Relaxed structures: In0.5Al0.0625Ga0.4375As/Al0.75Ga0.25As0.4375Sb0.5625 on InP(001)

Each layer is strained to the substrate's lattice, and an alloy is one quasirandom cell.

A superlattice of the two layers (Al19As35Ga15In14Sb13), relaxed in r2SCAN:
96
Lattice="8.3226 0 0 0 8.3226 0 0 0 35.4787" pbc="T T T"
Ga 4.141 4.203 0.679
In 0.018 4.269 0.668
In 0.054 8.214 0.715
In 4.114 8.31 0.779
As 6.137 4.189 2.096
As 2.184 4.273 2.182
As 6.263 8.31 2.239
As 2.066 8.209 2.374
In 2.099 2.134 3.727
In 6.216 2.131 3.717
Ga 2.129 6.186 3.742
In 6.2 6.204 3.754
As 0.11 6.125 5.144
As 4.158 2.08 5.339
As 8.318 2.195 5.258
As 4.054 6.234 5.266
Ga 0.036 4.196 6.647
In 0.032 8.289 6.645
Ga 4.131 4.181 6.651
Ga 4.119 8.297 6.66
As 6.243 4.268 7.949
As 2.086 4.161 8.057
As 6.132 8.22 8.057
As 2.183 0.007 8.165
Al 6.206 6.205 9.444
Ga 2.12 2.122 9.478
In 6.207 2.121 9.462
Ga 2.116 6.209 9.459
As 8.317 6.235 10.733
As 0.107 2.084 10.855
As 4.164 6.127 10.857
As 4.056 2.198 10.979
In 0.036 4.2 12.377
Ga 4.114 4.206 12.402
In 0.033 8.281 12.358
In 4.136 8.286 12.357
As 6.144 4.162 13.789
As 6.244 0.009 13.874
As 2.168 4.274 13.918
As 2.087 8.21 13.957
In 2.109 2.079 15.38
In 6.212 2.11 15.412
Ga 2.099 6.247 15.401
In 6.224 6.221 15.393
As 0.103 6.239 16.849
As 0.015 2.079 16.943
As 4.058 6.256 16.886
As 4.144 2.071 17.022
Al 0.102 4.184 18.217
Al 0.027 8.297 18.25
Al 4.051 4.208 18.258
Al 4.138 8.278 18.311
As 6.265 8.266 19.624
As 2.061 4.189 19.688
Sb 6.253 4.204 19.704
As 2.06 8.298 19.664
Al 2.079 2.077 20.984
Al 6.236 1.936 21.062
Ga 2.013 6.252 21.095
Ga 6.333 6.36 21.198
Sb 4.13 2.028 22.63
Sb 0.023 2.05 22.592
As 0.044 6.289 22.594
Sb 4.138 6.286 22.65
Ga 0.002 4.264 23.998
Al 0.103 8.228 24.117
Al 4.169 4.153 24.166
Al 4.027 8.322 24.299
Sb 2.015 4.172 25.664
Sb 6.318 4.176 25.677
As 1.997 8.306 25.677
Sb 6.292 8.305 25.674
Al 1.951 1.963 27.138
Al 1.962 6.353 27.156
Al 6.388 2.072 27.261
Ga 6.356 6.246 27.266
As 0.052 2.034 28.702
Sb 4.131 2.043 28.655
As 0.041 6.283 28.693
Sb 4.133 6.278 28.65
Al 0.109 4.164 29.994
Al 0.01 8.314 30.139
Al 4.025 4.175 30.18
Al 4.168 8.304 30.296
Sb 6.284 4.16 31.53
As 2.008 4.181 31.558
As 2.048 8.304 31.576
As 6.287 8.301 31.587
Al 2.065 2.088 32.894
Al 6.245 1.98 33.017
Ga 1.988 6.241 32.986
Ga 6.346 6.303 33.05
Sb 0.038 2.059 34.519
Sb 4.113 2.143 34.544
Sb 4.15 6.206 34.494
As 0.023 6.263 34.456
